Relaxed structures: Cmcm ScSi(010) on R-3m MoB2(01-12)

6 cells of ScSi(010) on 4 of MoB2(01-12), with [001] along [01-1-1]; the film is strained by +0.7% and −2.0% in the plane and +0.2% along its normal. The learned potential PET-MAD placed the film on the substrate, for up to three pairs of terminations. DFT then relaxed up to 6 Å on each side of the interface, with the rest of the substrate held and the rest of the film rigid, and the same atoms of each slab alone.

The interface (80 B, 40 Mo, 36 Sc and 36 Si atoms), relaxed in r2SCAN+rVV10:
192
Lattice="0 7.1818 0 -12.0379 0 0 0 0 40.32" pbc="T T F"
Mo -10.536 2.584 7.212
Mo -7.527 2.584 7.212
Mo -4.517 2.584 7.212
Mo -1.508 2.584 7.212
B -9.029 4.209 7.468
B -6.019 4.209 7.468
B -3.01 4.209 7.468
B 0 4.209 7.468
B -10.536 0.439 7.934
B -7.526 0.439 7.934
B -4.517 0.439 7.934
B -1.507 0.439 7.934
B -9.031 1.176 8.195
B -6.021 1.176 8.195
B -3.012 1.176 8.195
B -0.002 1.176 8.195
B -10.534 4.58 8.152
B -7.524 4.58 8.152
B -4.515 4.58 8.152
B -1.506 4.58 8.152
Mo -9.028 6.177 8.833
Mo -6.018 6.177 8.833
Mo -3.009 6.177 8.833
Mo 0.001 6.177 8.833
Mo -9.03 3.131 9.579
Mo -6.02 3.131 9.579
Mo -3.011 3.131 9.579
Mo -0.001 3.131 9.579
B -10.534 4.821 9.995
B -7.525 4.821 9.995
B -4.515 4.821 9.995
B -1.506 4.821 9.995
B -9.029 0.981 10.133
B -6.019 0.981 10.133
B -3.01 0.981 10.133
B 0 0.981 10.133
B -10.535 1.801 10.79
B -7.525 1.801 10.79
B -4.516 1.801 10.79
B -1.507 1.801 10.79
B -9.029 5.077 10.847
B -6.019 5.077 10.847
B -3.01 5.077 10.847
B 0 5.077 10.847
Mo -10.533 6.81 11.309
Mo -7.523 6.81 11.309
Mo -4.513 6.81 11.309
Mo -1.504 6.81 11.309
Mo -10.533 3.754 12.088
Mo -7.524 3.754 12.088
Mo -4.514 3.754 12.088
Mo -1.505 3.754 12.088
B -10.533 1.607 12.623
B -7.524 1.607 12.623
B -4.514 1.607 12.623
B -1.505 1.607 12.623
B -9.028 5.476 12.554
B -6.019 5.476 12.554
B -3.01 5.476 12.554
B 0 5.476 12.554
B -9.028 2.422 13.315
B -6.019 2.422 13.315
B -3.01 2.422 13.315
B 0 2.422 13.315
B -10.533 5.735 13.385
B -7.524 5.735 13.385
B -4.514 5.735 13.385
B -1.505 5.735 13.385
Mo -9.028 0.275 13.851
Mo -6.019 0.275 13.851
Mo -3.01 0.275 13.851
Mo 0 0.275 13.851
Mo -12.027 4.396 14.617
Mo -9.026 4.398 14.634
Mo -6.021 4.398 14.634
Mo -3.02 4.396 14.617
B -12.029 2.236 15.137
B -3.018 2.236 15.137
B -10.528 6.132 15.087
B -7.524 6.133 15.097
B -4.52 6.132 15.087
B -1.505 6.13 15.067
B -9.021 2.241 15.162
B -6.026 2.241 15.162
B -10.531 3.046 15.812
B -4.516 3.046 15.812
B -1.505 3.033 15.756
B -7.524 3.052 15.848
B -12.034 6.389 15.925
B -9.023 6.383 15.944
B -6.024 6.383 15.944
B -3.014 6.389 15.925
Mo -1.505 0.894 16.32
Mo -10.532 0.894 16.355
Mo -7.523 0.9 16.398
Mo -4.516 0.894 16.355
Mo -1.505 5.064 17.062
Mo -10.547 5.057 17.15
Mo -7.524 5.052 17.191
Mo -4.5 5.057 17.15
B -1.505 2.896 17.587
B -10.536 2.873 17.708
B -4.511 2.873 17.708
B -9.03 6.695 17.745
B -6.018 6.695 17.745
B -7.523 2.865 17.775
B -2.993 6.653 17.761
B -0.016 6.653 17.761
B -2.986 3.639 18.087
B -0.023 3.639 18.087
B -9.049 3.644 18.215
B -5.999 3.644 18.215
B -10.544 7.052 18.403
B -7.524 7.078 18.431
B -4.503 7.051 18.403
B -1.505 6.947 18.465
Mo -2.925 1.553 18.672
Mo -0.085 1.553 18.672
Mo -9.093 1.521 18.836
Mo -5.954 1.521 18.835
Sc -11.205 3.482 20.457
Sc -7.523 3.483 20.454
Sc -3.842 3.483 20.456
Sc -11.446 6.872 20.644
Sc -3.6 6.872 20.644
Sc -7.523 6.964 20.811
Si -1.505 1.677 20.934
Si -1.504 5.116 21.172
Si -9.446 1.575 21.346
Si -5.601 1.575 21.346
Si -9.448 5.201 21.406
Si -5.599 5.201 21.405
Si -1.504 3.344 22.744
Si -1.504 7.01 22.678
Si -9.519 3.381 22.903
Si -5.527 3.381 22.902
Si -9.533 6.989 22.961
Si -5.513 6.989 22.961
Sc -11.55 1.6 23.432
Sc -3.495 1.6 23.432
Sc -7.523 1.599 23.507
Sc -11.578 5.171 23.459
Sc -7.523 5.176 23.527
Sc -3.468 5.171 23.459
Sc -9.529 3.381 25.639
Sc -5.517 3.381 25.639
Sc -1.504 3.381 25.639
Sc -9.529 6.971 25.639
Sc -5.517 6.971 25.639
Sc -1.504 6.971 25.639
Si -11.536 1.586 26.215
Si -7.523 1.586 26.215
Si -3.51 1.586 26.215
Si -11.536 5.177 26.215
Si -7.523 5.177 26.215
Si -3.51 5.177 26.215
Si -11.536 3.381 27.822
Si -7.524 3.381 27.822
Si -3.511 3.381 27.822
Si -11.536 6.972 27.822
Si -7.524 6.972 27.822
Si -3.511 6.972 27.822
Sc -9.53 1.585 28.399
Sc -5.517 1.585 28.399
Sc -1.505 1.585 28.399
Sc -9.53 5.176 28.399
Sc -5.517 5.176 28.399
Sc -1.505 5.176 28.399
Sc -11.535 3.38 30.555
Sc -7.522 3.38 30.555
Sc -3.51 3.38 30.555
Sc -11.535 6.971 30.555
Sc -7.522 6.971 30.555
Sc -3.51 6.971 30.555
Si -9.53 1.586 31.151
Si -5.517 1.586 31.151
Si -1.504 1.586 31.151
Si -9.53 5.177 31.151
Si -5.517 5.177 31.151
Si -1.504 5.177 31.151
Si -9.529 3.384 32.756
Si -5.517 3.384 32.756
Si -1.504 3.384 32.756
Si -9.529 6.975 32.756
Si -5.517 6.975 32.756
Si -1.504 6.975 32.756
Sc -11.536 1.588 33.198
Sc -7.524 1.588 33.198
Sc -3.511 1.588 33.198
Sc -11.536 5.179 33.198
Sc -7.524 5.179 33.198
Sc -3.511 5.179 33.198

The strained slab of Cmcm ScSi(010) alone (36 Sc and 36 Si atoms), relaxed in r2SCAN+rVV10:
72
Lattice="0 7.1818 0 -12.0379 0 0 0 0 25.6" pbc="T T F"
Sc -11.537 3.391 6.599
Sc -7.524 3.391 6.599
Sc -3.511 3.391 6.599
Sc -11.537 6.982 6.599
Sc -7.524 6.982 6.599
Sc -3.511 6.982 6.599
Si -9.53 1.595 6.993
Si -5.518 1.595 6.993
Si -1.505 1.595 6.993
Si -9.53 5.186 6.993
Si -5.518 5.186 6.993
Si -1.505 5.186 6.993
Si -9.53 3.391 8.657
Si -5.518 3.391 8.657
Si -1.505 3.391 8.657
Si -9.53 6.981 8.657
Si -5.518 6.981 8.657
Si -1.505 6.981 8.657
Sc -11.537 1.595 9.219
Sc -7.524 1.595 9.219
Sc -3.511 1.595 9.219
Sc -11.537 5.186 9.219
Sc -7.524 5.186 9.219
Sc -3.511 5.186 9.219
Sc -9.531 3.39 11.421
Sc -5.518 3.39 11.421
Sc -1.505 3.39 11.421
Sc -9.531 6.98 11.421
Sc -5.518 6.98 11.421
Sc -1.505 6.98 11.421
Si -11.537 1.595 11.997
Si -7.524 1.595 11.997
Si -3.512 1.595 11.997
Si -11.537 5.186 11.997
Si -7.524 5.186 11.997
Si -3.512 5.186 11.997
Si -11.537 3.39 13.604
Si -7.525 3.39 13.604
Si -3.512 3.39 13.604
Si -11.537 6.981 13.604
Si -7.525 6.981 13.604
Si -3.512 6.981 13.604
Sc -9.531 1.594 14.181
Sc -5.519 1.594 14.181
Sc -1.506 1.594 14.181
Sc -9.531 5.185 14.181
Sc -5.519 5.185 14.181
Sc -1.506 5.185 14.181
Sc -11.536 3.389 16.337
Sc -7.524 3.389 16.337
Sc -3.511 3.389 16.337
Sc -11.536 6.98 16.337
Sc -7.524 6.98 16.337
Sc -3.511 6.98 16.337
Si -9.531 1.595 16.933
Si -5.518 1.595 16.933
Si -1.506 1.595 16.933
Si -9.531 5.186 16.933
Si -5.518 5.186 16.933
Si -1.506 5.186 16.933
Si -9.531 3.393 18.538
Si -5.518 3.393 18.538
Si -1.505 3.393 18.538
Si -9.531 6.984 18.538
Si -5.518 6.984 18.538
Si -1.505 6.984 18.538
Sc -11.538 1.597 18.98
Sc -7.525 1.597 18.98
Sc -3.513 1.597 18.98
Sc -11.538 5.188 18.98
Sc -7.525 5.188 18.98
Sc -3.513 5.188 18.98
